Relaxed structures from a DFT study of these cases:
- interstitial C in Nb (Im-3m)
- a neutral Nb vacancy in Nb (Im-3m)
- C trapped at a vacancy in Nb (Im-3m)
- C migration by the interstitial mechanism in Nb (Im-3m)

They can include metastable forms, forms that only their symmetry keeps from distorting, and reference structures, such as a clean host or a free molecule. Many lattices were held, and may come from another functional. Learned potentials proposed many of the starting structures, and made any amorphous part.

A supercell (1 C and 108 Nb atoms), relaxed in r2SCAN:
109
Lattice="9.9616 -9.9616 0 0 9.9616 -9.9616 9.9616 0 9.9616" pbc="T T T"
C 9.961 0.001 -8.3
Nb 8.377 1.584 -8.301
Nb 4.981 4.981 -8.301
Nb 1.583 8.378 -8.298
Nb 3.326 3.333 -6.652
Nb 6.629 6.636 -6.652
Nb 9.963 -3.303 -6.614
Nb 6.654 0.001 -6.615
Nb 13.265 0 -6.614
Nb 6.638 3.324 -6.628
Nb 9.961 3.308 -6.615
Nb 3.323 6.64 -6.626
Nb 9.956 0.006 -6.214
Nb 4.987 1.657 -4.983
Nb 1.653 4.991 -4.981
Nb 4.983 4.98 -4.984
Nb 8.306 4.975 -4.983
Nb 4.971 8.309 -4.981
Nb 8.255 -1.705 -4.881
Nb 11.663 -1.701 -4.881
Nb 8.255 1.707 -4.875
Nb 11.667 1.707 -4.881
Nb 6.637 -3.323 -3.307
Nb 9.963 -3.328 -3.275
Nb 13.284 -3.322 -3.305
Nb 6.633 0 -3.277
Nb 13.29 0 -3.275
Nb 3.325 3.323 -3.332
Nb 6.64 3.322 -3.299
Nb 9.963 3.329 -3.277
Nb 13.285 3.325 -3.308
Nb 6.639 6.637 -3.332
Nb 9.961 0.001 -3.183
Nb 1.707 1.706 -1.757
Nb 8.256 8.255 -1.757
Nb 8.309 -4.991 -1.658
Nb 11.616 -4.988 -1.655
Nb 4.974 -1.657 -1.656
Nb 14.95 -1.654 -1.655
Nb 4.978 1.65 -1.653
Nb 14.953 1.653 -1.659
Nb 4.981 4.981 -1.653
Nb 8.312 4.984 -1.653
Nb 11.619 4.988 -1.656
Nb 8.286 -1.673 -1.6
Nb 11.634 -1.672 -1.599
Nb 8.291 1.671 -1.593
Nb 11.635 1.677 -1.6
Nb 9.961 -6.657 -0.024
Nb 9.96 -3.354 0.029
Nb 6.635 -3.332 0.012
Nb 13.288 -3.326 0.009
Nb 3.306 0 -0.023
Nb 6.609 -0.001 0.035
Nb 9.961 0.001 0.025
Nb 13.316 0.002 0.029
Nb 16.619 0.001 -0.024
Nb 3.328 3.321 -0.009
Nb 6.635 3.327 0.013
Nb 13.294 3.327 0.012
Nb 9.963 3.353 0.035
Nb 6.641 6.633 -0.009
Nb 9.962 6.655 -0.023
Nb 11.546 -8.376 1.662
Nb 8.293 -5.026 1.662
Nb 11.627 -5.022 1.656
Nb 14.943 -4.981 1.66
Nb 4.935 -1.668 1.66
Nb 8.291 -1.669 1.661
Nb 11.629 -1.666 1.66
Nb 14.984 -1.665 1.656
Nb 18.338 -1.585 1.662
Nb 4.938 1.666 1.666
Nb 8.294 1.668 1.662
Nb 11.631 1.671 1.661
Nb 14.988 1.669 1.662
Nb 8.296 5.024 1.666
Nb 11.63 5.028 1.66
Nb 13.282 -6.633 3.331
Nb 16.597 -6.636 3.313
Nb 9.96 -3.351 3.288
Nb 13.288 -3.326 3.308
Nb 16.595 -3.321 3.331
Nb 6.607 -0.001 3.294
Nb 9.961 0.001 3.298
Nb 13.313 0.002 3.288
Nb 9.963 3.355 3.294
Nb 8.288 -1.676 4.923
Nb 11.633 -1.67 4.916
Nb 8.289 1.673 4.922
Nb 11.638 1.674 4.923
Nb 14.935 -8.308 4.977
Nb 11.612 -4.983 4.975
Nb 14.943 -4.981 4.974
Nb 18.27 -4.973 4.978
Nb 14.945 -1.65 4.975
Nb 9.963 0 6.507
Nb 16.602 -6.639 6.627
Nb 9.962 -3.328 6.6
Nb 13.284 -3.322 6.621
Nb 6.633 0.001 6.598
Nb 13.29 0.001 6.6
Nb 9.961 3.329 6.598
Nb 18.222 -8.26 8.204
Nb 11.668 -1.706 8.199
Nb 14.941 -4.979 8.305
Nb 9.966 -0.004 9.538
Nb 16.601 -6.639 9.948
Nb 13.285 -3.323 9.951

A supercell (107 Nb atoms), relaxed in r2SCAN:
107
Lattice="9.9616 -9.9616 0 0 9.9616 -9.9616 9.9616 0 9.9616" pbc="T T T"
Nb 3.303 6.659 -9.952
Nb 8.372 1.591 -8.384
Nb 1.604 8.358 -8.357
Nb 4.988 4.974 -8.301
Nb 6.666 0.001 -6.666
Nb 0.009 6.659 -6.658
Nb 3.303 9.953 -6.658
Nb 9.965 -0.003 -6.582
Nb 3.326 3.315 -6.636
Nb 6.649 3.313 -6.638
Nb 3.328 6.633 -6.632
Nb 6.646 6.636 -6.635
Nb 8.292 -1.672 -5.006
Nb 11.638 -1.676 -4.997
Nb 4.982 1.653 -4.979
Nb 8.297 1.665 -5.003
Nb 11.634 1.669 -5.007
Nb 1.66 4.974 -4.973
Nb 4.989 4.973 -4.972
Nb 8.309 4.981 -4.979
Nb 4.988 8.302 -4.973
Nb 9.961 -3.319 -3.32
Nb 3.295 0 -3.295
Nb 6.641 0.003 -3.32
Nb 9.965 -0.002 -3.317
Nb 13.281 0.001 -3.32
Nb 3.323 3.312 -3.312
Nb 6.646 3.317 -3.316
Nb 9.959 3.321 -3.32
Nb 3.326 6.636 -3.315
Nb 6.65 6.639 -3.311
Nb 8.285 -4.996 -1.677
Nb 11.63 -5.005 -1.673
Nb 4.955 -1.672 -1.669
Nb 8.298 -1.659 -1.663
Nb 11.624 -1.662 -1.659
Nb 14.967 -1.668 -1.673
Nb 4.958 1.665 -1.665
Nb 8.303 1.659 -1.658
Nb 11.621 1.664 -1.663
Nb 14.958 1.678 -1.677
Nb 4.982 4.98 -1.652
Nb 8.297 5.005 -1.665
Nb 11.634 5.007 -1.669
Nb 1.578 1.59 -1.59
Nb 8.372 8.386 -1.589
Nb 9.957 -6.581 -0.004
Nb 6.641 -3.319 0
Nb 9.958 -3.316 -0.003
Nb 13.281 -3.319 0.002
Nb 16.628 -3.294 0
Nb 3.379 -0.003 0.004
Nb 6.644 -0.002 0.003
Nb 9.961 0.001 0
Nb 13.279 0.004 -0.004
Nb 16.543 0.005 -0.004
Nb 3.295 3.296 0
Nb 6.641 3.321 -0.002
Nb 9.965 3.319 0.003
Nb 13.281 3.32 0
Nb 9.965 6.584 0.004
Nb 11.549 -8.383 1.588
Nb 18.345 -1.588 1.589
Nb 8.288 -5.005 1.669
Nb 11.626 -5.003 1.665
Nb 14.941 -4.979 1.653
Nb 4.964 -1.676 1.677
Nb 8.302 -1.662 1.663
Nb 11.62 -1.658 1.658
Nb 14.965 -1.664 1.665
Nb 4.955 1.67 1.673
Nb 8.299 1.664 1.659
Nb 11.624 1.66 1.662
Nb 14.968 1.674 1.669
Nb 8.293 5.007 1.673
Nb 11.638 4.998 1.677
Nb 9.961 -6.666 3.295
Nb 13.273 -6.638 3.312
Nb 16.597 -6.635 3.315
Nb 9.963 -3.319 3.32
Nb 13.277 -3.315 3.316
Nb 16.6 -3.311 3.312
Nb 6.641 0.001 3.32
Nb 9.958 0.004 3.317
Nb 13.281 -0.001 3.32
Nb 9.961 3.321 3.319
Nb 14.935 -8.301 4.973
Nb 11.614 -4.979 4.979
Nb 14.934 -4.972 4.973
Nb 18.263 -4.973 4.973
Nb 8.288 -1.668 5.006
Nb 11.626 -1.664 5.003
Nb 14.941 -1.652 4.98
Nb 8.285 1.678 4.997
Nb 11.63 1.673 5.006
Nb 13.276 -6.635 6.635
Nb 16.594 -6.632 6.633
Nb 13.273 -3.311 6.638
Nb 16.597 -3.314 6.636
Nb 9.957 0.005 6.581
Nb 16.619 -9.951 6.658
Nb 19.913 -6.657 6.658
Nb 9.961 -3.294 6.667
Nb 14.934 -4.973 8.302
Nb 18.32 -8.357 8.359
Nb 11.55 -1.588 8.384
Nb 16.619 -6.657 9.952

A supercell (1 C and 107 Nb atoms), relaxed in r2SCAN:
108
Lattice="9.9616 -9.9616 0 0 9.9616 -9.9616 9.9616 0 9.9616" pbc="T T T"
Nb 6.628 3.345 -9.948
Nb 8.335 1.633 -8.413
Nb 4.994 4.963 -8.29
Nb 1.637 8.202 -8.326
Nb 9.95 -0.041 -6.689
Nb 3.297 9.903 -6.666
Nb 6.64 3.324 -6.622
Nb 3.339 6.6 -6.624
Nb 6.638 6.641 -6.585
Nb 11.615 1.644 -5.062
Nb 8.317 -1.66 -4.979
Nb 11.633 -1.675 -5
Nb 4.981 1.644 -4.982
Nb 8.291 1.658 -5.022
Nb 1.673 4.963 -4.969
Nb 5.005 4.97 -4.958
Nb 8.322 5.013 -4.938
Nb 5.02 8.305 -4.943
Nb 9.965 0.025 -3.364
Nb 13.31 0.013 -3.356
Nb 9.975 3.322 -3.363
Nb 6.657 -3.299 -3.306
Nb 9.987 -3.275 -3.323
Nb 6.644 0.015 -3.318
Nb 0.014 3.345 -3.334
Nb 3.34 3.324 -3.322
Nb 6.64 3.345 -3.323
Nb 3.378 6.641 -3.326
Nb 6.747 6.726 -3.216
Nb 9.918 6.71 -3.211
Nb 6.722 9.914 -3.241
Nb 8.269 -4.876 -1.694
Nb 11.681 -4.897 -1.702
Nb 8.304 -1.595 -1.658
Nb 11.646 -1.611 -1.677
Nb 4.941 1.658 -1.672
Nb 8.297 1.668 -1.666
Nb 11.622 1.652 -1.689
Nb 14.988 1.662 -1.693
Nb 11.639 4.944 -1.682
Nb 4.983 -1.659 -1.646
Nb 14.923 -1.643 -1.643
Nb 1.549 1.633 -1.627
Nb 8.317 4.896 -1.646
Nb 5.025 5.013 -1.641
Nb 9.711 9.423 -0.251
C 9.926 -8.421 -0.037
Nb 13.25 -6.644 -0.025
Nb 9.947 -6.288 -0.015
Nb 6.64 -3.275 0.025
Nb 13.324 -3.305 0.006
Nb 9.97 -3.217 0.008
Nb 3.273 -0.041 -0.012
Nb 6.599 0.025 0.003
Nb 9.958 0.017 -0.005
Nb 13.326 0.027 -0.004
Nb 16.619 -0.048 -0.047
Nb 6.599 3.322 0.013
Nb 9.972 3.315 0.01
Nb 13.305 3.282 -0.016
Nb 9.938 6.515 -0.024
Nb 13.287 6.584 0.025
Nb 6.751 6.71 -0.045
Nb 11.485 -8.376 1.522
Nb 14.927 -4.999 1.647
Nb 14.96 -1.677 1.643
Nb 11.613 1.638 1.65
Nb 8.261 -4.897 1.718
Nb 11.645 -4.927 1.682
Nb 4.963 -1.675 1.67
Nb 8.286 -1.611 1.683
Nb 11.626 -1.629 1.664
Nb 4.901 1.644 1.652
Nb 8.273 1.652 1.66
Nb 14.959 1.653 1.666
Nb 8.28 4.944 1.676
Nb 11.64 4.911 1.678
Nb 18.227 -1.736 1.76
Nb 13.252 -6.664 3.289
Nb 16.575 -6.66 3.316
Nb 9.938 -6.644 3.288
Nb 16.582 -3.355 3.32
Nb 13.28 -3.335 3.317
Nb 6.606 0.013 3.347
Nb 13.276 -0.02 3.314
Nb 16.572 -0.01 3.312
Nb 9.947 3.282 3.342
Nb 13.286 3.287 3.323
Nb 9.988 6.584 3.324
Nb 9.969 -3.305 3.361
Nb 9.959 0.027 3.363
Nb 14.921 -8.314 4.958
Nb 11.61 -4.999 4.964
Nb 14.938 -4.992 4.975
Nb 18.273 -4.977 4.991
Nb 11.606 -1.677 4.998
Nb 14.949 -1.666 4.986
Nb 8.32 -1.643 4.96
Nb 8.27 1.662 5.025
Nb 11.628 1.653 4.996
Nb 13.279 -6.66 6.613
Nb 16.581 -6.619 6.618
Nb 13.282 -3.355 6.619
Nb 13.275 -0.01 6.609
Nb 9.916 -0.048 6.657
Nb 18.307 -8.182 8.345
Nb 14.954 -4.977 8.31
Nb 11.723 -1.736 8.264
